Relaxed crystal structures

La2CoTiS5 (P4mm), relaxed in r2SCAN+rVV10:
{"group": "P4mm", "cell": {"a": 4.624, "c": 9.162}, "sites": [["La", "1a", 0, 0, 0], ["La", "1a", 0, 0, 0.4145], ["Co", "1b", 0.5, 0.5, 0.1471], ["Ti", "1b", 0.5, 0.5, 0.6601], ["S", "1b", 0.5, 0.5, 0.9058], ["S", "2c", 0.5, 0, 0.1984], ["S", "2c", 0.5, 0, 0.605]]}

La2CoTiS5 (Cmc21), relaxed in r2SCAN+rVV10:
{"group": "Cmc2_1", "cell": {"a": 3.92, "b": 16.38, "c": 11.35}, "sites": [["La", "4a", 0, 0.1264, 0.17], ["La", "4a", 0, 0.8808, 0.2863], ["Ti", "4a", 0, 0.8107, -0.026], ["Co", "4a", 0, 0.4316, 0.0317], ["S", "4a", 0, 0.9539, -0.0589], ["S", "4a", 0, 0.653, 0.9762], ["S", "4a", 0, 0.3053, 0.1177], ["S", "4a", 0, 0.2958, 0.825], ["S", "4a", 0, 0.4997, 0.2081]]}

La2CoTiS5 (Pnma), relaxed in r2SCAN+rVV10:
{"group": "Pnma", "cell": {"a": 11.339, "b": 3.928, "c": 16.355}, "sites": [["La", "4c", 0.948, 0.25, 0.3751], ["La", "4c", 0.0654, 0.25, 0.1298], ["Ti", "4c", 0.7528, 0.25, 0.0609], ["Co", "4c", 0.8136, 0.75, 0.1802], ["S", "4c", 0.7249, 0.25, 0.205], ["S", "4c", 0.7477, 0.25, 0.9032], ["S", "4c", 0.8979, 0.75, 0.0526], ["S", "4c", 0.605, 0.75, 0.0493], ["S", "4c", 0.9903, 0.75, 0.2482]]}

La2CoTiS5 (P21/m), relaxed in r2SCAN+rVV10:
{"group": "P2_1/m", "cell": {"a": 11.787, "b": 3.824, "c": 8.063, "beta": 94.95}, "sites": [["La", "2e", 0.2362, 0.75, 0.7446], ["La", "2e", 0.4218, 0.25, 0.2499], ["Ti", "2e", 0.0923, 0.25, 0.1712], ["Co", "2e", 0.0276, 0.75, 0.4107], ["S", "2e", 0.138, 0.25, 0.4621], ["S", "2e", 0.0545, 0.25, 0.8485], ["S", "2e", 0.2263, 0.75, 0.1189], ["S", "2e", 0.3826, 0.75, 0.4958], ["S", "2e", 0.4035, 0.25, 0.8663]]}

La2CoTiS5 (Pnma), relaxed in r2SCAN+rVV10:
{"group": "Pnma", "cell": {"a": 16.398, "b": 3.98, "c": 10.99}, "sites": [["La", "4c", 0.1016, 0.25, 0.3384], ["La", "4c", 0.1199, 0.25, 0.9611], ["Ti", "4c", 0.1937, 0.25, 0.6497], ["Co", "4c", 0.0951, 0.75, 0.6778], ["S", "4c", 0.0399, 0.25, 0.6101], ["S", "4c", 0.3431, 0.25, 0.6538], ["S", "4c", 0.206, 0.75, 0.8001], ["S", "4c", 0.1903, 0.75, 0.5002], ["S", "4c", 0.0119, 0.75, 0.8659]]}

La2CoTiS5 (Pnnm), relaxed in r2SCAN+rVV10:
{"group": "Pnnm", "cell": {"a": 11.315, "b": 16.327, "c": 3.936}, "sites": [["La", "4g", 0.0755, 0.8767, 0], ["La", "4g", 0.4564, 0.879, 0], ["Ti", "4g", 0.7639, 0.8115, 0], ["Co", "4g", 0.8217, 0.9292, 0.5], ["S", "4g", 0.7382, 0.9571, 0], ["S", "4g", 0.7631, 0.6544, 0], ["S", "4g", 0.9083, 0.8032, 0.5], ["S", "4g", 0.6151, 0.7996, 0.5], ["S", "2b", 0, 0, 0.5], ["S", "2c", 0, 0.5, 0]]}

La2CoTiS5 (P21/c), relaxed in r2SCAN+rVV10:
{"group": "P2_1/c", "cell": {"a": 8.372, "b": 11.378, "c": 7.892, "beta": 103.86}, "sites": [["La", "4e", 0.7621, 0.0582, 0.9395], ["La", "4e", 0.7472, 0.0631, 0.4373], ["Ti", "4e", 0.6259, 0.7503, 0.9082], ["Co", "4e", 0.8602, 0.8243, 0.2443], ["S", "4e", 0.922, 0.7757, 0.9874], ["S", "4e", 0.3112, 0.7505, 0.8285], ["S", "4e", 0.6001, 0.897, 0.1526], ["S", "4e", 0.6095, 0.6041, 0.1506], ["S", "4e", -0.0026, 0.9995, 0.2618]]}

La2CoTiS5 (Pmc21), relaxed in r2SCAN+rVV10:
{"group": "Pmc2_1", "cell": {"a": 3.975, "b": 8.157, "c": 11.022}, "sites": [["La", "2b", 0.5, 0.8398, 0.338], ["La", "2b", 0.5, 0.6408, 0.6837], ["Ti", "2a", 0, 0.7335, -0.0014], ["Co", "2a", 0, 0.0174, 0.1198], ["S", "2a", 0, 0.6265, 0.2093], ["S", "2a", 0, 0.8745, 0.8071], ["S", "2a", 0, 0.2533, 0.0126], ["S", "2b", 0.5, 0.9211, 0.073], ["S", "2b", 0.5, 0.5607, 0.9437]]}

La2CoTiS5 (Pnma), relaxed in r2SCAN+rVV10:
{"group": "Pnma", "cell": {"a": 10.925, "b": 7.874, "c": 8.417}, "sites": [["La", "8d", 0.3267, 1.0013, 0.1141], ["Ti", "4c", 0.004, 0.25, 0.0025], ["Co", "4c", 0.1037, 0.25, 0.2953], ["S", "4c", 0.2052, 0.25, 0.8778], ["S", "4c", 0.7972, 0.25, 0.1142], ["S", "4c", -0.0034, 0.25, 0.5216], ["S", "8d", 0.0601, 0.0079, 0.1737]]}

La2CuScS5 (Cmc21), no spin, relaxed in r2SCAN+rVV10:
{"group": "Cmc2_1", "cell": {"a": 3.909, "b": 16.599, "c": 11.598}, "sites": [["La", "4a", 0, 0.1256, 0.17], ["La", "4a", 0, 0.8882, 0.2937], ["Sc", "4a", 0, 0.8067, -0.0295], ["Cu", "4a", 0, 0.4384, 0.0331], ["S", "4a", 0, 0.9535, -0.0685], ["S", "4a", 0, 0.6489, 0.9785], ["S", "4a", 0, 0.3084, 0.1223], ["S", "4a", 0, 0.2903, 0.8199], ["S", "4a", 0, 0.5018, 0.206]]}

La2CuScS5 (Pnma), no spin, relaxed in r2SCAN+rVV10:
{"group": "Pnma", "cell": {"a": 16.698, "b": 3.919, "c": 11.475}, "sites": [["La", "4c", 0.1076, 0.25, 0.3197], ["La", "4c", 0.1208, 0.25, 0.9513], ["Sc", "4c", 0.1887, 0.25, 0.6267], ["Cu", "4c", 0.0716, 0.75, 0.7066], ["S", "4c", 0.0347, 0.25, 0.6111], ["S", "4c", 0.3409, 0.25, 0.6391], ["S", "4c", 0.198, 0.75, 0.78], ["S", "4c", 0.1928, 0.75, 0.4725], ["S", "4c", 0.0062, 0.75, 0.8794]]}
